Relaxed structures from a DFT study of MoO2Cl2 adsorbed on Mo(110) precovered with 5.3 H per nm²

They can include metastable forms and reference structures, such as a clean host or a free molecule. Learned potentials proposed many of the starting structures, and made any amorphous part.

A slab (Cl2H6Mo65O2), relaxed in rev-vdW-DF2 with the first 32 atoms held:
75
Lattice="10.9074 0 0 -3.6358 10.2836 0 0 0 22.5" pbc="T T F"
Mo 0 0 6
Mo 2.727 0 6
Mo 5.454 0 6
Mo 8.181 0 6
Mo -0.909 2.571 6
Mo 1.818 2.571 6
Mo 4.545 2.571 6
Mo 7.272 2.571 6
Mo -1.818 5.142 6
Mo 0.909 5.142 6
Mo 3.636 5.142 6
Mo 6.363 5.142 6
Mo -2.727 7.713 6
Mo 0 7.713 6
Mo 2.727 7.713 6
Mo 5.454 7.713 6
Mo 0.909 1.285 8.226
Mo 3.636 1.285 8.226
Mo 6.363 1.285 8.226
Mo 9.089 1.285 8.226
Mo 0 3.856 8.226
Mo 2.727 3.856 8.226
Mo 5.454 3.856 8.226
Mo 8.181 3.856 8.226
Mo -0.909 6.427 8.226
Mo 1.818 6.427 8.226
Mo 4.545 6.427 8.226
Mo 7.272 6.427 8.226
Mo -1.818 8.998 8.226
Mo 0.909 8.998 8.226
Mo 3.636 8.998 8.226
Mo 6.363 8.998 8.226
Mo 2.718 0.006 10.447
Mo 9.931 2.524 10.403
Mo 1.831 2.568 10.439
Mo 0.937 5.187 10.445
Mo 0.024 7.727 10.438
Mo 5.458 7.703 10.45
Mo 5.456 0.005 10.48
Mo 4.529 2.596 10.475
Mo 7.258 2.562 10.461
Mo 3.635 5.143 10.479
Mo 6.384 5.127 10.5
Mo 9.083 5.136 10.47
Mo 2.751 7.724 10.465
Mo 8.18 7.7 10.479
Mo 4.537 10.259 10.471
Mo 7.266 10.281 10.456
Mo 0.009 3.757 12.453
Mo 0.903 1.249 12.607
Mo 3.543 1.338 12.649
Mo 6.385 1.291 12.621
Mo 9.079 1.322 12.647
Mo 5.432 3.842 12.642
Mo 4.541 6.433 12.635
Mo 6.375 8.944 12.65
Mo 0.927 9.014 12.612
Mo 3.63 8.98 12.618
Mo -1.793 9.05 12.61
Mo 1.761 6.431 12.698
Mo 7.269 6.446 12.658
Mo -0.913 6.557 12.705
Mo 2.683 3.8 12.813
Mo 8.148 3.842 12.777
H 10.374 0.325 13.702
H 5.085 2.183 13.724
H -0.352 9.92 13.73
H 2.341 9.916 13.703
H 4.203 4.808 13.751
H 4.916 8.094 13.771
O 8.613 5.568 14.005
O 0.465 6.47 14.297
Mo -0.418 4.681 14.506
Cl 8.835 2.759 14.992
Cl 1.808 3.901 15.254

A slab (Cl2H6Mo65O2), relaxed in rev-vdW-DF2 with the first 32 atoms held:
75
Lattice="10.9074 0 0 -3.6358 10.2836 0 0 0 22.5" pbc="T T F"
Mo 0 0 6
Mo 2.727 0 6
Mo 5.454 0 6
Mo 8.181 0 6
Mo -0.909 2.571 6
Mo 1.818 2.571 6
Mo 4.545 2.571 6
Mo 7.272 2.571 6
Mo -1.818 5.142 6
Mo 0.909 5.142 6
Mo 3.636 5.142 6
Mo 6.363 5.142 6
Mo -2.727 7.713 6
Mo 0 7.713 6
Mo 2.727 7.713 6
Mo 5.454 7.713 6
Mo 0.909 1.285 8.226
Mo 3.636 1.285 8.226
Mo 6.363 1.285 8.226
Mo 9.089 1.285 8.226
Mo 0 3.856 8.226
Mo 2.727 3.856 8.226
Mo 5.454 3.856 8.226
Mo 8.181 3.856 8.226
Mo -0.909 6.427 8.226
Mo 1.818 6.427 8.226
Mo 4.545 6.427 8.226
Mo 7.272 6.427 8.226
Mo -1.818 8.998 8.226
Mo 0.909 8.998 8.226
Mo 3.636 8.998 8.226
Mo 6.363 8.998 8.226
Mo 9.934 2.522 10.396
Mo 1.824 2.576 10.439
Mo 0.935 5.193 10.438
Mo 0.02 7.725 10.439
Mo 2.711 0.001 10.454
Mo 5.453 0.004 10.482
Mo 10.895 0.005 10.459
Mo 4.524 2.599 10.475
Mo 7.258 2.56 10.462
Mo 3.623 5.149 10.483
Mo 6.384 5.129 10.509
Mo 9.083 5.135 10.472
Mo 2.749 7.723 10.457
Mo 5.451 7.709 10.454
Mo 8.18 7.696 10.488
Mo 4.534 10.256 10.462
Mo 0.004 3.768 12.434
Mo 0.871 1.266 12.617
Mo 3.553 1.349 12.649
Mo 6.369 1.297 12.62
Mo 9.073 1.319 12.63
Mo 5.432 3.835 12.639
Mo 4.505 6.459 12.645
Mo 0.909 9.015 12.608
Mo 3.637 8.982 12.607
Mo -1.799 9.051 12.627
Mo 1.756 6.439 12.704
Mo 7.26 6.44 12.665
Mo -0.926 6.554 12.711
Mo 6.321 8.986 12.652
Mo 2.682 3.798 12.804
Mo 8.134 3.858 12.786
H 5.079 2.175 13.734
H 4.189 4.807 13.736
H -3.143 9.898 13.738
H -0.351 9.934 13.726
H 2.342 9.907 13.692
H 5.973 7.36 13.787
O 8.624 5.549 14.022
O 0.454 6.441 14.307
Mo -0.406 4.648 14.506
Cl 8.873 2.678 14.96
Cl 1.808 3.859 15.258

A slab (Cl2H6Mo65O2), relaxed in rev-vdW-DF2 with the first 32 atoms held:
75
Lattice="10.9074 0 0 -3.6358 10.2836 0 0 0 22.5" pbc="T T F"
Mo 0 0 6
Mo 2.727 0 6
Mo 5.454 0 6
Mo 8.181 0 6
Mo -0.909 2.571 6
Mo 1.818 2.571 6
Mo 4.545 2.571 6
Mo 7.272 2.571 6
Mo -1.818 5.142 6
Mo 0.909 5.142 6
Mo 3.636 5.142 6
Mo 6.363 5.142 6
Mo -2.727 7.713 6
Mo 0 7.713 6
Mo 2.727 7.713 6
Mo 5.454 7.713 6
Mo 0.909 1.285 8.226
Mo 3.636 1.285 8.226
Mo 6.363 1.285 8.226
Mo 9.089 1.285 8.226
Mo 0 3.856 8.226
Mo 2.727 3.856 8.226
Mo 5.454 3.856 8.226
Mo 8.181 3.856 8.226
Mo -0.909 6.427 8.226
Mo 1.818 6.427 8.226
Mo 4.545 6.427 8.226
Mo 7.272 6.427 8.226
Mo -1.818 8.998 8.226
Mo 0.909 8.998 8.226
Mo 3.636 8.998 8.226
Mo 6.363 8.998 8.226
Mo 2.716 0.005 10.445
Mo 9.926 2.521 10.404
Mo 1.832 2.571 10.44
Mo 0.936 5.19 10.445
Mo 0.022 7.726 10.439
Mo 5.455 7.703 10.45
Mo 5.457 0.005 10.484
Mo 10.894 0.005 10.452
Mo 4.527 2.598 10.475
Mo 7.26 2.562 10.463
Mo 3.626 5.148 10.484
Mo 6.386 5.127 10.501
Mo 9.085 5.136 10.472
Mo 2.75 7.722 10.461
Mo 8.178 7.695 10.484
Mo 4.538 10.261 10.468
Mo 0.011 3.759 12.448
Mo 0.896 1.25 12.602
Mo 6.377 1.296 12.621
Mo 5.434 3.834 12.64
Mo 4.517 6.455 12.642
Mo 0.919 9.018 12.611
Mo 3.63 8.98 12.602
Mo -1.787 9.056 12.6
Mo 3.542 1.341 12.652
Mo 9.083 1.308 12.668
Mo 1.76 6.438 12.705
Mo 7.255 6.453 12.669
Mo -0.922 6.554 12.709
Mo 6.351 8.968 12.652
Mo 2.682 3.801 12.808
Mo 8.138 3.862 12.778
H 10.367 0.325 13.73
H 5.077 2.181 13.727
H 4.195 4.807 13.741
H -0.353 9.926 13.729
H 2.348 9.911 13.696
H 5.981 7.368 13.804
O 8.619 5.564 14.018
O 0.458 6.461 14.303
Mo -0.416 4.669 14.505
Cl 8.833 2.739 14.975
Cl 1.804 3.886 15.257
